Relaxed structures from a DFT study of Sn at the Σ3 (110) twist grain boundary in bcc Mo

They can include metastable forms and reference structures, such as a clean host or a free molecule. Learned potentials proposed many of the starting structures, and made any amorphous part.

A periodic cell (Mo155Sn), relaxed in r2SCAN with the first 24 atoms held:
156
Lattice="7.7178 5.4573 0 -7.7178 5.4573 0 -1.2939 -1.0299 29.1011" pbc="T T T"
Mo -3.859 4.106 0.008
Mo 3.859 4.106 0.008
Mo -3.859 6.834 0.008
Mo 3.859 6.834 0.008
Mo -1.278 2.285 0.075
Mo 1.276 3.164 0.08
Mo -1.278 5.014 0.075
Mo 6.44 5.014 0.075
Mo -6.442 5.892 0.08
Mo 1.276 5.893 0.08
Mo -1.278 7.742 0.075
Mo 1.276 8.621 0.08
Mo -3.873 1.317 26.81
Mo 1.288 2.204 26.816
Mo -3.873 4.046 26.81
Mo 3.845 4.046 26.81
Mo -6.43 4.932 26.816
Mo 1.288 4.933 26.816
Mo -3.873 6.774 26.81
Mo 1.288 7.661 26.816
Mo -1.293 0.379 26.88
Mo -1.293 3.108 26.88
Mo -1.293 5.836 26.88
Mo -1.293 8.565 26.88
Mo -0.001 1.365 2.285
Mo 2.573 2.28 2.269
Mo -2.575 3.184 2.272
Mo -0.001 4.093 2.283
Mo -5.144 5.008 2.272
Mo 2.573 5.008 2.272
Mo -2.575 5.913 2.269
Mo 5.143 5.912 2.269
Mo -0.001 6.822 2.285
Mo 2.574 7.738 2.269
Mo -2.575 8.642 2.272
Mo -0.001 9.551 2.283
Mo -1.292 2.28 4.493
Mo 1.284 3.187 4.497
Mo -3.861 4.099 4.491
Mo 3.856 4.098 4.49
Mo -1.29 5.011 4.498
Mo 6.428 5.012 4.498
Mo -6.432 5.915 4.495
Mo 1.287 5.918 4.492
Mo -3.861 6.827 4.492
Mo 3.856 6.827 4.492
Mo -1.29 7.739 4.496
Mo 1.284 8.643 4.497
Mo -0.004 1.374 6.728
Mo 2.572 2.281 6.724
Mo -2.579 3.195 6.725
Mo -0.005 4.101 6.713
Mo -5.148 5.01 6.724
Mo 2.571 5.01 6.727
Mo -2.58 5.922 6.722
Mo 5.138 5.921 6.723
Mo -0.005 6.83 6.728
Mo 2.571 7.74 6.725
Mo -2.579 8.652 6.722
Mo -0.004 9.559 6.721
Mo -1.292 2.29 8.95
Mo 1.277 3.198 8.948
Mo -1.292 5.014 8.949
Mo -6.44 5.916 8.942
Mo 1.279 5.921 8.948
Mo -3.866 6.835 8.941
Mo -1.29 7.752 8.943
Mo -3.866 4.102 8.953
Mo 3.852 4.107 8.952
Mo 6.419 5.012 8.957
Mo 3.852 6.834 8.954
Mo 1.286 8.656 8.956
Mo 2.536 2.301 11.134
Mo -2.554 5.916 11.132
Mo -0.018 1.383 11.161
Mo -2.587 3.185 11.18
Mo -0.009 4.111 11.174
Mo -5.151 5.026 11.19
Mo 2.571 5.03 11.18
Mo 5.14 5.933 11.172
Mo 0.002 6.839 11.161
Mo 2.562 7.74 11.175
Mo -2.584 8.648 11.188
Mo -0.007 9.568 11.155
Mo -1.281 2.311 13.382
Mo 1.273 3.203 13.387
Mo 3.854 4.162 13.441
Mo -1.292 5.036 13.385
Mo 6.432 5.058 13.376
Mo -6.505 5.885 13.379
Mo 1.265 5.92 13.388
Mo 3.852 6.818 13.449
Mo -1.231 7.805 13.375
Mo 1.268 8.631 13.386
Mo -3.871 4.015 13.45
Sn -3.869 6.816 13.467
Mo -0.016 1.307 15.692
Mo -0.007 4.032 15.697
Mo 5.13 4.93 15.749
Mo 0.002 6.755 15.697
Mo -0.005 9.491 15.693
Mo -2.584 2.193 15.751
Mo -5.145 3.08 15.761
Mo 2.57 3.082 15.753
Mo -2.582 4.918 15.756
Mo -5.159 5.803 15.781
Mo 2.57 5.817 15.758
Mo -2.559 7.664 15.786
Mo -1.292 3.108 17.949
Mo 1.283 4.923 17.948
Mo -1.288 0.377 17.954
Mo 1.277 2.202 17.954
Mo -3.862 4.012 17.963
Mo 3.853 4.013 17.96
Mo -6.441 4.928 17.953
Mo -1.287 5.83 17.958
Mo -3.861 6.74 17.979
Mo 3.855 6.741 17.963
Mo 1.277 7.655 17.955
Mo -1.287 8.565 17.952
Mo -0.007 1.288 20.163
Mo -2.576 2.203 20.173
Mo -5.153 3.108 20.172
Mo 2.565 3.108 20.174
Mo -0.006 4.019 20.168
Mo -2.574 4.93 20.177
Mo 5.143 4.929 20.172
Mo -5.15 5.837 20.172
Mo 2.567 5.835 20.173
Mo -0.007 6.75 20.163
Mo -2.576 7.66 20.174
Mo -0.006 9.477 20.177
Mo -1.293 0.387 22.409
Mo -3.863 1.296 22.399
Mo 1.278 2.199 22.401
Mo -1.29 3.111 22.405
Mo -3.864 4.025 22.401
Mo 3.854 4.025 22.401
Mo -6.442 4.929 22.398
Mo 1.277 4.93 22.399
Mo -1.292 5.841 22.407
Mo -3.863 6.754 22.401
Mo 1.279 7.654 22.403
Mo -1.29 8.569 22.404
Mo -0.008 1.299 24.62
Mo -2.577 2.203 24.622
Mo -5.152 3.118 24.608
Mo 2.565 3.118 24.608
Mo -7.726 4.029 24.621
Mo -0.008 4.029 24.62
Mo -2.576 4.931 24.62
Mo 5.141 4.931 24.619
Mo -5.152 5.847 24.611
Mo 2.566 5.846 24.611
Mo -0.008 6.758 24.62
Mo -2.577 7.66 24.622

A periodic cell (Mo155Sn), relaxed in r2SCAN with the first 24 atoms held:
156
Lattice="7.7178 5.4573 0 -7.7178 5.4573 0 -1.2939 -1.0299 29.1011" pbc="T T T"
Mo -3.859 4.106 0.008
Mo 3.859 4.106 0.008
Mo -3.859 6.834 0.008
Mo 3.859 6.834 0.008
Mo -1.278 2.285 0.075
Mo 1.276 3.164 0.08
Mo -1.278 5.014 0.075
Mo 6.44 5.014 0.075
Mo -6.442 5.892 0.08
Mo 1.276 5.893 0.08
Mo -1.278 7.742 0.075
Mo 1.276 8.621 0.08
Mo -3.873 1.317 26.81
Mo 1.288 2.204 26.816
Mo -3.873 4.046 26.81
Mo 3.845 4.046 26.81
Mo -6.43 4.932 26.816
Mo 1.288 4.933 26.816
Mo -3.873 6.774 26.81
Mo 1.288 7.661 26.816
Mo -1.293 0.379 26.88
Mo -1.293 3.108 26.88
Mo -1.293 5.836 26.88
Mo -1.293 8.565 26.88
Mo -0.001 1.362 2.286
Mo 2.575 2.277 2.27
Mo -2.575 3.182 2.272
Mo -0.001 4.091 2.284
Mo -5.143 5.005 2.272
Mo 2.575 5.006 2.272
Mo -2.572 5.912 2.264
Mo 5.143 5.91 2.27
Mo -0.001 6.82 2.286
Mo 2.572 7.732 2.265
Mo -2.575 8.638 2.272
Mo 0 9.549 2.284
Mo -1.287 2.277 4.497
Mo 1.287 3.183 4.497
Mo -3.86 4.094 4.477
Mo 3.858 4.094 4.49
Mo -1.289 5.005 4.5
Mo 6.428 5.005 4.498
Mo -6.432 5.911 4.497
Mo 1.288 5.91 4.496
Mo -3.861 6.823 4.495
Mo 3.859 6.823 4.496
Mo -1.29 7.735 4.497
Mo 1.287 8.64 4.499
Mo -0.002 1.366 6.713
Mo 2.576 2.282 6.719
Mo -2.58 3.191 6.726
Mo 0 4.099 6.719
Mo -5.141 4.999 6.727
Mo 2.568 4.996 6.734
Mo -2.58 5.912 6.725
Mo 5.137 5.908 6.717
Mo -0.002 6.823 6.724
Mo 2.576 7.734 6.726
Mo -2.573 8.651 6.732
Mo -0.004 9.548 6.719
Mo -1.329 2.294 8.895
Mo 3.856 4.096 8.949
Mo -6.397 5.898 8.894
Mo 1.281 3.179 8.971
Mo -3.863 4.096 8.964
Mo -1.293 5.022 8.952
Mo 6.429 5.013 8.97
Mo 1.289 5.919 8.951
Mo -3.85 6.824 8.954
Mo 3.844 6.825 8.953
Mo -1.294 7.73 8.951
Mo 1.287 8.627 8.951
Sn -0.003 1.369 11.184
Mo 2.637 2.304 11.184
Mo -2.577 3.183 11.188
Mo -0.016 4.162 11.171
Mo -5.15 5.009 11.189
Mo 2.57 5.02 11.188
Mo -2.579 5.919 11.19
Mo 5.075 5.887 11.185
Mo -0.004 6.827 11.174
Mo 2.572 7.73 11.191
Mo -2.578 8.63 11.188
Mo 0.009 9.493 11.17
Mo 1.263 3.152 13.367
Mo -1.277 5.043 13.385
Mo 6.45 5.05 13.361
Mo 1.278 5.905 13.4
Mo -1.285 7.756 13.396
Mo 1.272 8.618 13.391
Mo -1.327 2.318 13.452
Mo -3.864 4.081 13.467
Mo 3.854 4.081 13.474
Mo -6.399 5.892 13.457
Mo -3.847 6.81 13.463
Mo 3.84 6.811 13.463
Mo -0.003 1.311 15.705
Mo 2.567 3.103 15.741
Mo -0.003 4.036 15.692
Mo -2.578 4.937 15.748
Mo 5.143 4.938 15.731
Mo -0.005 6.769 15.692
Mo -0.005 9.504 15.692
Mo -2.598 2.219 15.771
Mo -5.15 3.102 15.758
Mo -5.13 5.821 15.776
Mo 2.579 5.831 15.769
Mo -2.589 7.669 15.762
Mo -1.293 0.387 17.95
Mo 1.283 2.21 17.95
Mo 1.278 4.938 17.95
Mo -1.289 8.574 17.949
Mo -1.288 3.115 17.956
Mo -3.862 4.025 17.967
Mo 3.855 4.025 17.96
Mo -6.441 4.941 17.956
Mo -1.288 5.842 17.952
Mo 3.853 6.749 17.965
Mo -3.859 6.757 17.966
Mo 1.277 7.669 17.952
Mo -0.006 1.299 20.167
Mo -2.574 2.212 20.175
Mo -5.151 3.115 20.172
Mo 2.566 3.116 20.171
Mo -0.005 4.028 20.166
Mo -2.574 4.94 20.173
Mo 5.143 4.939 20.172
Mo -5.152 5.844 20.174
Mo 2.566 5.844 20.17
Mo -0.006 6.757 20.166
Mo -2.574 7.668 20.171
Mo -0.007 9.485 20.166
Mo -1.291 0.389 22.406
Mo -3.864 1.302 22.4
Mo 1.278 2.206 22.4
Mo -1.291 3.118 22.406
Mo -3.863 4.031 22.401
Mo 3.855 4.031 22.398
Mo -6.44 4.935 22.4
Mo 1.277 4.934 22.399
Mo -1.291 5.847 22.406
Mo -3.863 6.76 22.4
Mo 1.277 7.663 22.399
Mo -1.291 8.576 22.406
Mo -0.008 1.303 24.621
Mo -2.576 2.206 24.621
Mo -5.152 3.121 24.609
Mo 2.565 3.121 24.609
Mo -7.725 4.032 24.62
Mo -0.008 4.031 24.621
Mo -2.576 4.935 24.62
Mo 5.141 4.935 24.62
Mo -5.152 5.85 24.609
Mo 2.566 5.85 24.608
Mo -0.008 6.76 24.62
Mo -2.576 7.664 24.62

A slab (Mo155Sn), relaxed in r2SCAN with the first 24 atoms held:
156
Lattice="7.7178 5.4573 0 -7.7178 5.4573 0 0 0 39.62" pbc="T T F"
Mo 1.286 2.173 17.513
Mo -3.873 4.019 17.513
Mo 3.845 4.019 17.513
Mo -6.432 4.901 17.513
Mo 1.286 4.902 17.513
Mo -3.873 6.747 17.513
Mo 3.845 6.748 17.513
Mo 1.286 7.63 17.513
Mo -1.294 3.096 17.575
Mo -1.294 5.824 17.575
Mo 6.424 5.825 17.575
Mo -1.294 8.553 17.575
Mo 2.565 3.096 19.814
Mo -5.153 5.824 19.814
Mo 2.565 5.825 19.814
Mo 2.565 8.553 19.814
Mo -0.017 2.171 19.882
Mo -2.57 4.021 19.882
Mo 5.148 4.021 19.882
Mo -0.017 4.9 19.882
Mo -2.57 6.75 19.882
Mo 5.148 6.75 19.882
Mo -0.017 7.628 19.882
Mo -0.017 10.357 19.882
Sn -5.148 5.824 5.987
Mo -0.077 1.332 6.515
Mo -2.573 2.151 6.483
Mo 2.558 3.168 6.523
Mo -0.005 4.038 6.483
Mo -2.501 4.857 6.514
Mo 5.135 4.932 6.5
Mo 2.57 5.823 6.479
Mo 0.006 6.715 6.5
Mo -2.58 7.638 6.5
Mo 2.583 8.479 6.523
Mo 0.002 9.466 6.5
Mo 1.296 2.166 8.606
Mo -1.289 3.095 8.647
Mo -3.874 4.024 8.605
Mo 3.848 4.018 8.622
Mo -6.449 4.91 8.638
Mo 1.28 4.918 8.635
Mo -1.281 5.812 8.63
Mo 6.421 5.834 8.63
Mo -3.847 6.737 8.637
Mo 3.86 6.729 8.635
Mo 1.291 7.629 8.622
Mo -1.289 8.552 8.609
Mo -2.577 7.645 10.849
Mo -0.003 9.459 10.849
Mo -0.004 1.279 10.867
Mo -2.577 2.192 10.858
Mo 2.567 3.094 10.862
Mo -0.002 3.998 10.858
Mo -2.576 4.912 10.867
Mo 5.147 4.909 10.865
Mo -5.149 5.824 10.863
Mo 2.569 5.824 10.869
Mo -0.009 6.738 10.865
Mo 2.571 8.554 10.862
Mo 1.28 2.183 13.09
Mo -1.291 3.095 13.103
Mo -3.862 4.008 13.09
Mo 3.859 4.004 13.088
Mo -6.435 4.912 13.087
Mo 1.28 4.911 13.095
Mo -1.294 5.828 13.092
Mo 6.43 5.82 13.092
Mo -3.865 6.736 13.087
Mo 3.856 6.737 13.095
Mo 1.277 7.644 13.087
Mo -1.291 8.553 13.113
Mo -0.007 1.278 15.318
Mo -2.575 2.183 15.313
Mo 2.567 3.094 15.306
Mo -0.009 4.008 15.313
Mo -2.577 4.914 15.318
Mo 5.138 4.916 15.323
Mo -5.151 5.824 15.302
Mo 2.567 5.824 15.3
Mo -0.005 6.733 15.323
Mo -2.576 7.643 15.313
Mo 2.566 8.554 15.306
Mo -0.009 9.463 15.313
Mo 1.282 1.279 22.077
Mo -1.292 3.096 22.089
Mo 1.282 4.008 22.077
Mo -3.867 4.913 22.077
Mo 3.851 4.913 22.078
Mo -1.292 5.825 22.089
Mo 6.425 5.825 22.089
Mo 1.282 6.737 22.078
Mo -3.868 7.642 22.077
Mo 3.85 7.641 22.077
Mo -1.293 8.553 22.089
Mo 1.282 9.465 22.077
Mo -0.003 2.184 24.304
Mo 2.567 3.096 24.298
Mo -2.58 4.008 24.304
Mo 5.138 4.009 24.304
Mo -0.004 4.913 24.304
Mo -5.15 5.825 24.298
Mo 2.567 5.825 24.298
Mo -2.579 6.737 24.304
Mo 5.138 6.737 24.304
Mo -0.003 7.641 24.304
Mo 2.567 8.554 24.298
Mo -0.004 10.37 24.304
Mo 1.283 1.276 26.533
Mo -1.291 3.096 26.533
Mo 1.283 4.005 26.533
Mo -3.865 4.917 26.533
Mo 3.853 4.916 26.533
Mo -1.291 5.825 26.534
Mo 6.427 5.825 26.534
Mo 1.284 6.734 26.533
Mo -3.865 7.645 26.533
Mo 3.853 7.645 26.533
Mo -1.291 8.554 26.533
Mo 1.284 9.463 26.533
Mo -0.004 2.187 28.763
Mo 2.569 3.097 28.761
Mo -2.576 4.007 28.763
Mo 5.142 4.006 28.763
Mo -0.004 4.915 28.763
Mo -5.149 5.825 28.761
Mo 2.569 5.825 28.762
Mo -2.576 6.735 28.763
Mo 5.142 6.735 28.763
Mo -0.004 7.644 28.763
Mo 2.569 8.554 28.761
Mo -0.004 10.373 28.763
Mo 1.283 1.278 31.005
Mo -1.289 3.097 31.004
Mo 1.283 4.006 31.005
Mo -3.862 4.916 31.005
Mo 3.856 4.916 31.005
Mo -1.289 5.825 31.004
Mo 6.428 5.825 31.004
Mo 1.283 6.735 31.005
Mo -3.862 7.644 31.005
Mo 3.856 7.644 31.005
Mo -1.289 8.554 31.004
Mo 1.283 9.464 31.005
Mo -0.003 2.186 33.131
Mo 2.57 3.097 33.132
Mo -2.576 4.007 33.131
Mo 5.142 4.007 33.131
Mo -0.003 4.915 33.131
Mo -5.148 5.825 33.132
Mo 2.57 5.825 33.132
Mo -2.576 6.736 33.131
Mo 5.142 6.736 33.131
Mo -0.003 7.644 33.131
Mo 2.57 8.554 33.132
Mo -0.003 10.372 33.131
